Relaxed structures: In0.375Ga0.625As/In0.5Ga0.5P on In0.125Al0.875As(001)

Each layer is strained to the substrate's lattice, and an alloy is one quasirandom cell.

A superlattice of the two layers (As24Ga27In21P24), relaxed in r2SCAN:
96
Lattice="8.0865 0 0 0 8.0865 0 0 0 34.5238" pbc="T T T"
Ga 4.064 4.09 0.712
Ga 8.067 4.104 0.675
Ga 4.066 8.024 0.703
In 8.067 8.036 0.729
As 6.072 4.134 2.113
As 2.016 4.157 2.069
As 2.136 7.973 2.187
As 5.952 7.989 2.233
In 2.064 2.06 3.616
Ga 2.059 6.023 3.647
In 6.026 2.058 3.67
Ga 6.032 6.02 3.662
As 0.006 6.057 5.005
As 4.041 5.957 5.127
As 0.017 2.011 5.18
As 4.028 2.13 5.302
In 0.005 4.081 6.709
Ga 4.041 4.085 6.721
In 0.005 8.033 6.713
In 4.04 8.046 6.713
As 2.125 4.066 8.23
As 5.965 4.064 8.224
As 2.023 8.081 8.342
As 6.066 8.082 8.337
Ga 2.058 2.063 9.673
Ga 6.031 2.062 9.671
Ga 2.057 6.04 9.672
Ga 6.031 6.04 9.671
As 0.002 2.139 11.03
As 0.003 5.964 10.993
As 4.044 2.018 11.142
As 4.042 6.071 11.104
Ga 0.004 4.079 12.521
Ga 4.04 4.071 12.509
In 0.006 8.071 12.504
Ga 4.04 8.058 12.547
As 2.036 4.115 13.92
As 6.052 4.127 13.902
As 2.107 8.011 14.031
As 5.982 8 14.013
Ga 2.055 6.027 15.449
Ga 6.032 6.027 15.443
In 2.06 2.055 15.519
In 6.03 2.055 15.47
As 8.083 5.981 16.807
As 4.046 6.044 16.914
As 8.064 2.109 17.046
As 4.071 2.021 17.15
Ga 4.055 4.099 18.424
Ga 8.064 4.113 18.397
Ga 4.061 8.016 18.424
In 8.065 8.017 18.442
P 2.013 4.082 19.665
P 6.062 4.161 19.745
P 2.137 8.06 19.782
P 5.945 7.964 19.862
In 2.063 2.066 21.206
In 6.028 2.056 21.206
Ga 6.022 6.022 21.222
In 2.054 6.029 21.268
P 7.962 6.061 22.573
P 0.002 2.016 22.663
P 4.161 5.952 22.694
P 4.047 2.134 22.785
Ga 4.085 4.075 24.139
In 8.047 4.07 24.129
In 4.081 8.058 24.134
In 8.04 8.05 24.132
P 2.13 4.149 25.479
P 5.958 4.041 25.596
P 2.017 7.975 25.591
P 6.061 0.005 25.709
In 2.056 2.053 26.93
Ga 6.026 2.056 26.95
Ga 2.059 6.026 26.919
Ga 6.032 6.033 26.934
P 0.001 5.951 28.173
P 7.977 2.135 28.275
P 4.047 6.064 28.283
P 4.15 2.014 28.385
Ga 4.073 4.069 29.616
Ga 8.046 4.076 29.62
Ga 4.084 8.051 29.65
In 8.052 8.055 29.608
P 2.028 4.033 30.847
P 2.116 0.014 30.955
P 6.045 4.144 30.972
P 5.977 7.98 31.08
In 2.06 2.06 32.44
In 6.032 2.053 32.443
In 2.051 6.031 32.39
Ga 6.027 6.026 32.423
P 7.991 5.98 33.755
P 0.003 2.116 33.916
P 4.131 6.043 33.86
P 4.047 2.026 34.021
